Relaxed structures: P21/c La2SiO5(010) on Fdd2 PtF4(010)

2 cells of La2SiO5(010) on 5 of PtF4(010), with [100] along [103]; the film is strained by +2.9% and +0.6% in the plane and −3.0% along its normal. The learned potential PET-MAD placed the film on the substrate, for up to three pairs of terminations. DFT then relaxed up to 6 Å on each side of the interface, with the rest of the substrate held and the rest of the film rigid, and the same atoms of each slab alone.

The interface (160 F, 40 La, 100 O, 40 Pt and 20 Si atoms), relaxed in r2SCAN+rVV10:
360
Lattice="-8.2273 4.7468 0 -10.4616 -9.4936 0 0 0 51.2" pbc="T T F"
F -14.3 -4.645 6.679
F -8.916 -4.645 6.679
F -11.76 0.102 6.679
F -6.377 0.102 6.679
F -0.994 0.102 6.679
F -17.112 -4.642 7.37
F -11.729 -4.642 7.37
F -6.346 -4.642 7.37
F -9.19 0.105 7.37
F -3.807 0.105 7.37
Pt -10.499 -9.12 8.267
Pt -13.344 -4.373 8.267
Pt -7.96 -4.373 8.267
Pt -10.804 0.374 8.267
Pt -5.421 0.374 8.267
F -13.576 -6.143 8.812
F -8.193 -6.143 8.812
F -11.037 -1.396 8.812
F -5.654 -1.396 8.812
F -8.498 3.351 8.812
F -15.108 -3.901 9.154
F -9.725 -3.901 9.154
F -4.341 -3.901 9.154
F -7.185 0.845 9.154
F -1.802 0.845 9.154
F -10.935 -6.331 9.802
F -13.779 -1.584 9.802
F -8.396 -1.584 9.802
F -3.012 -1.584 9.802
F -5.856 3.162 9.802
F -17.738 -3.938 9.962
F -12.355 -3.938 9.962
F -6.972 -3.938 9.962
F -9.816 0.809 9.962
F -4.433 0.809 9.962
Pt -16.022 -4.694 10.7
Pt -10.639 -4.694 10.7
Pt -5.255 -4.694 10.7
Pt -8.099 0.053 10.7
Pt -2.716 0.053 10.7
F -14.391 -5.293 11.425
F -9.008 -5.293 11.425
F -11.852 -0.546 11.425
F -6.469 -0.546 11.425
F -1.085 -0.546 11.425
F -12.944 -7.621 11.561
F -15.788 -2.874 11.561
F -10.405 -2.874 11.561
F -5.021 -2.874 11.561
F -7.865 1.873 11.561
F -10.291 -7.63 12.328
F -17.043 -5.269 12.281
F -11.66 -5.269 12.281
F -6.277 -5.269 12.281
F -13.135 -2.883 12.328
F -7.752 -2.883 12.328
F -9.121 -0.523 12.281
F -3.738 -0.523 12.281
F -10.596 1.864 12.328
F -5.213 1.864 12.328
Pt -11.899 -7.095 13.137
Pt -14.743 -2.348 13.137
Pt -9.36 -2.348 13.137
Pt -3.976 -2.348 13.137
Pt -6.82 2.399 13.137
F -13.634 -6.418 13.95
F -8.251 -6.418 13.95
F -15.064 -4.027 13.939
F -9.681 -4.027 13.939
F -11.095 -1.671 13.95
F -5.712 -1.671 13.95
F -12.525 0.72 13.939
F -7.142 0.72 13.939
F -1.758 0.72 13.939
F -8.556 3.076 13.95
F -10.943 -6.418 14.723
F -17.756 -4.027 14.733
F -12.373 -4.027 14.733
F -6.989 -4.027 14.733
F -13.787 -1.671 14.723
F -8.403 -1.671 14.723
F -3.02 -1.671 14.723
F -9.833 0.72 14.733
F -4.45 0.72 14.733
F -5.864 3.076 14.723
Pt -14.59 -7.095 15.536
Pt -9.207 -7.095 15.536
Pt -12.051 -2.348 15.536
Pt -6.668 -2.348 15.536
Pt -9.512 2.399 15.536
F -12.958 -7.604 16.338
F -14.369 -5.245 16.349
F -8.986 -5.245 16.349
F -15.802 -2.857 16.338
F -10.419 -2.857 16.338
F -5.036 -2.857 16.338
F -11.83 -0.498 16.349
F -6.446 -0.498 16.349
F -1.063 -0.498 16.349
F -7.88 1.89 16.338
F -10.255 -7.619 17.121
F -17.072 -5.23 17.132
F -11.689 -5.23 17.132
F -6.306 -5.23 17.132
F -13.099 -2.872 17.121
F -7.716 -2.872 17.121
F -9.15 -0.483 17.132
F -3.766 -0.483 17.132
F -10.56 1.875 17.121
F -5.177 1.875 17.121
Pt -10.477 -9.468 17.934
Pt -13.321 -4.722 17.934
Pt -7.938 -4.722 17.934
Pt -10.782 0.025 17.934
Pt -5.398 0.025 17.934
F -13.642 -6.401 18.737
F -8.259 -6.401 18.737
F -15.056 -4.044 18.747
F -9.673 -4.045 18.747
F -11.103 -1.654 18.737
F -5.72 -1.654 18.737
F -12.517 0.702 18.747
F -7.134 0.702 18.747
F -1.751 0.702 18.747
F -8.564 3.093 18.737
F -10.95 -6.401 19.531
F -17.748 -4.044 19.52
F -12.365 -4.045 19.52
F -6.981 -4.045 19.52
F -13.795 -1.654 19.531
F -8.411 -1.654 19.531
F -3.028 -1.654 19.531
F -9.825 0.702 19.52
F -4.442 0.702 19.52
F -5.872 3.093 19.531
Pt -16.012 -4.722 20.333
Pt -10.629 -4.722 20.333
Pt -5.246 -4.722 20.333
Pt -8.09 0.025 20.333
Pt -2.707 0.025 20.333
F -7.93 1.89 21.043
F -9.011 -5.251 21.12
F -14.384 -5.184 21.144
F -6.439 -0.458 21.079
F -15.831 -2.874 21.172
F -10.321 -2.904 21.225
F -11.876 -0.517 21.153
F -1.107 -0.505 21.157
F -12.925 -7.644 21.279
F -5.063 -2.945 21.308
F -5.198 2.11 21.696
F -13.165 -2.832 21.821
F -3.785 -0.612 21.834
F -11.665 -5.286 21.911
F -6.292 -5.268 21.909
F -17.153 -5.194 21.856
F -7.6 -2.763 21.893
F -9.109 -0.504 21.921
F -10.695 1.802 21.872
F -10.268 -7.625 21.999
Pt -6.838 2.428 22.549
Pt -14.75 -2.367 22.709
Pt -11.854 -7.091 22.843
Pt -9.21 -2.356 22.757
Pt -3.928 -2.375 22.891
F -6.927 0.696 23.292
F -9.431 -4.051 23.531
F -8.589 2.707 23.514
F -15.112 -4.004 23.558
F -11.004 -1.87 23.554
F -4.156 0.8 23.561
F -8.165 -6.51 23.724
F -1.635 0.733 23.687
F -13.495 -6.34 23.84
F -12.445 0.748 23.787
F -12.443 -4.166 23.966
F -5.804 3.147 24.035
F -6.891 -3.788 24.208
F -5.345 -1.627 24.244
F -9.967 0.307 24.212
F -2.816 -1.76 24.311
F -13.698 -1.691 24.28
F -8.17 -1.526 24.291
F -10.807 -6.431 24.415
F -17.98 -4.257 24.623
Pt -4.361 2.127 24.888
Pt -12.066 -2.635 25.022
Pt -8.749 1.42 25.057
Pt -9.168 -7.232 25.29
Pt -6.734 -2.363 25.48
F -10.62 -3.596 25.748
F -5.637 0.953 25.751
F -2.944 1.244 25.848
F -7.541 2.628 25.948
F -15.848 -3.195 26.195
O -11.74 -1.031 26.163
O -8.573 -5.696 26.335
F -5.339 -3.373 26.347
O -15.08 -6.071 26.357
F -13.223 -3.263 26.448
F -8.349 -2.845 26.394
La -0.997 -0.48 26.611
F -8.547 0.287 26.583
F -10.294 -7.645 26.793
La -14.431 -0.925 26.792
O -3.046 -1.358 27.177
O -6.472 -1.414 27.407
Si -16.101 -5.901 27.617
O -17.466 -5.024 27.596
La -4.381 0.333 27.73
La -9.687 -4.303 27.82
Si -11.392 -1.035 27.769
O -11.649 -5.817 28.095
O -2.085 1 28.288
O -5.959 2.182 28.346
O -7.249 -4.051 28.354
O -11.268 -2.525 28.361
O -12.72 -0.271 28.353
O -10.188 -0.183 28.456
O -15.192 -5.048 28.705
Si -6.832 -2.488 28.708
O -14.586 -2.181 28.802
La -16.719 -3.124 28.917
La -3.218 -2.899 28.897
O -9.142 2.629 28.906
Si -12.001 -7.125 29.016
La -7.846 0.718 29.063
La -13.021 -4.123 29.231
O -8.049 -1.789 29.527
O -5.518 -2.656 29.638
O -10.679 -7.675 29.801
O -5.214 0.397 29.931
O -10.465 -4.21 30.024
O -13.099 -6.592 30.094
La -5.852 -5.157 30.528
O -8.398 -5.885 30.66
O -3.119 -1.141 30.732
La -0.626 -0.506 30.667
La -15.571 -6.426 30.797
La -10.354 -1.631 30.765
O -16.983 -4.501 30.856
O -11.746 0.292 30.929
Si -9.573 -4.879 31.175
O -12.536 -2.53 31.191
Si -4.34 -0.142 31.167
O -7.296 2.21 31.207
O -13.989 -4.625 31.498
O -8.69 0.093 31.451
O -9.014 -3.607 32.014
O -3.784 1.14 32.014
O -10.518 -5.684 32.223
O -5.287 -0.938 32.223
Si -13.392 -3.365 32.343
Si -8.161 1.382 32.343
O -11.171 -8.516 32.637
La -8.918 -7.636 32.628
O -5.94 -3.769 32.637
La -3.687 -2.889 32.628
O -14.558 -2.267 32.734
O -9.327 2.479 32.734
La -12.701 -6.563 32.804
La -7.47 -1.816 32.804
O -15.223 -6.353 33.496
O -9.992 -1.606 33.496
O -12.606 -3.982 33.609
O -7.375 0.765 33.609
La -10.086 -4.189 34.299
La -4.855 0.557 34.299
O -17.175 -4.642 34.374
O -11.945 0.105 34.374
O -8.557 -6.142 34.467
La -6.304 -5.261 34.48
O -3.327 -1.395 34.467
La -1.073 -0.514 34.48
Si -16.007 -5.738 34.764
Si -10.776 -0.991 34.764
O -7.902 -3.311 34.881
O -2.671 1.436 34.881
O -11.63 -5.98 35.092
O -6.399 -1.233 35.092
O -11.364 -2.235 35.652
O -6.134 2.512 35.652
O -15.091 -4.906 35.861
O -9.86 -0.159 35.861
Si -12.218 -7.225 35.979
Si -6.987 -2.478 35.979
La -16.69 -2.956 36.264
O -14.437 -2.078 36.274
La -11.459 1.791 36.264
O -9.206 2.669 36.274
O -11.05 -8.321 36.371
La -12.908 -4.025 36.445
O -5.82 -3.574 36.371
La -7.677 0.722 36.445
O -10.387 -4.237 37.136
O -5.157 0.51 37.136
O -13.004 -6.61 37.246
O -7.773 -1.863 37.246
La -15.523 -6.4 37.939
La -10.292 -1.653 37.939
O -8.433 -5.947 38.011
O -3.202 -1.2 38.011
O -17.052 -4.45 38.107
La -14.073 -0.584 38.118
O -11.821 0.297 38.107
La -8.842 4.163 38.118
Si -9.601 -4.852 38.403
Si -4.37 -0.105 38.403
O -12.476 -2.533 38.523
O -7.245 2.213 38.523
O -13.98 -4.61 38.732
O -8.749 0.137 38.732
O -9.011 -3.603 39.274
O -3.78 1.143 39.274
O -10.492 -5.683 39.495
O -5.261 -0.936 39.495
Si -13.431 -3.343 39.604
Si -8.2 1.404 39.604
La -8.934 -7.68 39.939
La -3.703 -2.933 39.939
O -11.169 -8.523 39.951
O -5.938 -3.776 39.951
O -14.584 -2.26 40.016
O -9.354 2.487 40.016
La -12.663 -6.571 40.05
La -7.432 -1.824 40.05
O -15.186 -6.334 40.778
O -9.955 -1.587 40.778
O -12.646 -3.964 40.862
O -7.415 0.783 40.862
La -9.993 -4.149 41.483
La -4.762 0.598 41.483
O -17.265 -4.801 41.701
O -12.034 -0.055 41.701
O -8.551 -6.255 41.876
O -3.321 -1.508 41.876
La -6.268 -5.231 41.998
La -1.038 -0.484 41.998
Si -16.034 -5.857 42.08
Si -10.803 -1.11 42.08
O -11.517 -5.908 42.166
O -6.286 -1.161 42.166
O -13.057 -7.991 42.265
O -7.826 -3.244 42.265
O -11.272 -2.482 42.83
O -6.041 2.265 42.83
O -15.222 -4.884 43.109
O -9.991 -0.137 43.109
Si -12.056 -7.055 43.235
Si -6.825 -2.309 43.235
La -13.066 -4.05 43.33
La -7.835 0.697 43.33
O -10.852 -8.095 43.593
O -5.621 -3.348 43.593
La -16.678 -3.039 43.568
O -14.565 -2.214 43.601
La -11.447 1.708 43.568
O -9.334 2.533 43.601
O -12.723 -6.16 44.373
O -7.492 -1.413 44.373

The strained slab of P21/c La2SiO5(010) alone (40 La, 100 O and 20 Si atoms), relaxed in r2SCAN+rVV10:
160
Lattice="-8.2273 4.7468 0 -10.4616 -9.4936 0 0 0 32" pbc="T T F"
O -10.184 -1.998 6.979
O -4.953 2.749 6.979
O -8.345 -5.93 7.799
La -6.22 -5.104 7.85
O -17.284 -4.811 7.767
O -3.114 -1.183 7.799
La -0.989 -0.357 7.85
O -12.053 -0.064 7.767
La -9.831 -4.1 8.031
La -4.601 0.647 8.031
Si -16.073 -5.85 8.125
Si -10.842 -1.103 8.126
O -12.903 -8.011 8.282
O -7.672 -3.265 8.282
O -11.634 -5.665 8.536
O -6.403 -0.918 8.536
O -15.064 -4.914 9.088
O -9.833 -0.167 9.088
O -11.376 -2.251 9.195
O -6.145 2.496 9.195
Si -12.087 -7.033 9.307
Si -6.856 -2.286 9.307
La -16.616 -2.931 9.377
La -11.385 1.816 9.377
O -14.348 -1.944 9.497
O -9.117 2.803 9.497
O -10.852 -8.079 9.694
O -5.621 -3.332 9.694
La -12.895 -4.013 9.902
La -7.664 0.734 9.902
O -10.243 -4.185 10.504
O -5.012 0.562 10.504
O -12.928 -6.551 10.612
O -7.697 -1.804 10.612
La -15.464 -6.333 11.316
O -8.297 -5.885 11.348
La -10.233 -1.586 11.316
O -3.066 -1.138 11.348
O -16.959 -4.383 11.422
La -13.961 -0.48 11.433
O -11.729 0.364 11.422
La -8.73 4.266 11.433
Si -9.461 -4.808 11.766
Si -4.23 -0.061 11.766
O -12.4 -2.47 11.875
O -7.169 2.277 11.875
O -13.883 -4.549 12.1
O -8.652 0.198 12.099
O -8.913 -3.542 12.642
O -3.682 1.205 12.642
O -10.416 -5.619 12.851
O -5.185 -0.873 12.851
Si -13.29 -3.3 12.971
Si -8.06 1.447 12.971
O -11.069 -8.451 13.265
La -8.816 -7.571 13.256
O -5.839 -3.704 13.265
La -3.585 -2.824 13.256
La -12.6 -6.498 13.432
O -14.457 -2.203 13.362
La -7.369 -1.751 13.432
O -9.226 2.544 13.362
O -15.121 -6.288 14.124
O -9.89 -1.542 14.124
O -12.504 -3.917 14.237
O -7.274 0.83 14.237
La -9.985 -4.125 14.927
La -4.754 0.622 14.927
O -17.074 -4.577 15.002
O -11.843 0.17 15.002
O -8.456 -6.077 15.095
La -6.202 -5.196 15.108
O -3.225 -1.33 15.095
La -0.971 -0.449 15.108
Si -15.906 -5.673 15.392
Si -10.675 -0.926 15.392
O -13.031 -7.993 15.509
O -7.8 -3.246 15.509
O -11.528 -5.915 15.72
O -6.298 -1.168 15.72
O -11.263 -2.17 16.28
O -6.032 2.576 16.28
O -14.99 -4.841 16.489
O -9.759 -0.094 16.489
Si -12.116 -7.16 16.607
Si -6.886 -2.413 16.607
La -16.588 -2.891 16.892
O -14.335 -2.013 16.902
La -11.357 1.856 16.892
O -9.104 2.734 16.902
O -10.949 -8.256 16.999
O -5.718 -3.509 16.999
La -12.806 -3.96 17.073
La -7.575 0.787 17.073
O -10.286 -4.172 17.764
O -5.055 0.575 17.764
O -12.902 -6.545 17.874
O -7.671 -1.798 17.874
La -15.421 -6.335 18.567
O -8.331 -5.882 18.639
La -10.19 -1.588 18.567
O -3.101 -1.135 18.639
O -16.95 -4.385 18.735
La -13.972 -0.519 18.746
O -11.719 0.362 18.735
La -8.741 4.228 18.746
Si -9.5 -4.787 19.031
Si -4.269 -0.04 19.031
O -12.374 -2.469 19.151
O -7.143 2.278 19.151
O -13.879 -4.545 19.36
O -8.648 0.202 19.36
O -8.909 -3.538 19.902
O -3.679 1.208 19.902
O -10.39 -5.618 20.123
O -5.159 -0.871 20.123
Si -13.329 -3.278 20.232
Si -8.099 1.469 20.232
O -11.068 -8.458 20.579
La -8.833 -7.615 20.567
O -5.837 -3.711 20.579
La -3.602 -2.868 20.567
O -14.483 -2.195 20.644
O -9.252 2.552 20.644
La -12.562 -6.506 20.678
La -7.331 -1.759 20.678
O -15.085 -6.269 21.406
O -9.854 -1.523 21.406
O -12.545 -3.899 21.49
O -7.314 0.848 21.49
La -9.892 -4.084 22.111
La -4.661 0.663 22.111
O -17.163 -4.736 22.329
O -11.932 0.01 22.329
O -8.45 -6.19 22.504
O -3.219 -1.443 22.504
La -6.167 -5.166 22.626
La -0.936 -0.419 22.626
Si -15.932 -5.792 22.708
Si -10.702 -1.045 22.708
O -11.415 -5.843 22.794
O -6.185 -1.096 22.794
O -12.956 -7.926 22.893
O -7.725 -3.179 22.893
O -11.17 -2.417 23.458
O -5.939 2.329 23.458
O -15.12 -4.819 23.737
O -9.889 -0.072 23.737
Si -11.954 -6.99 23.863
Si -6.724 -2.244 23.863
La -12.965 -3.985 23.958
La -7.734 0.761 23.958
O -10.75 -8.03 24.221
O -5.519 -3.283 24.221
La -16.577 -2.974 24.196
O -14.463 -2.149 24.229
La -11.346 1.773 24.196
O -9.233 2.598 24.229
O -12.622 -6.095 25.001
O -7.391 -1.348 25.001
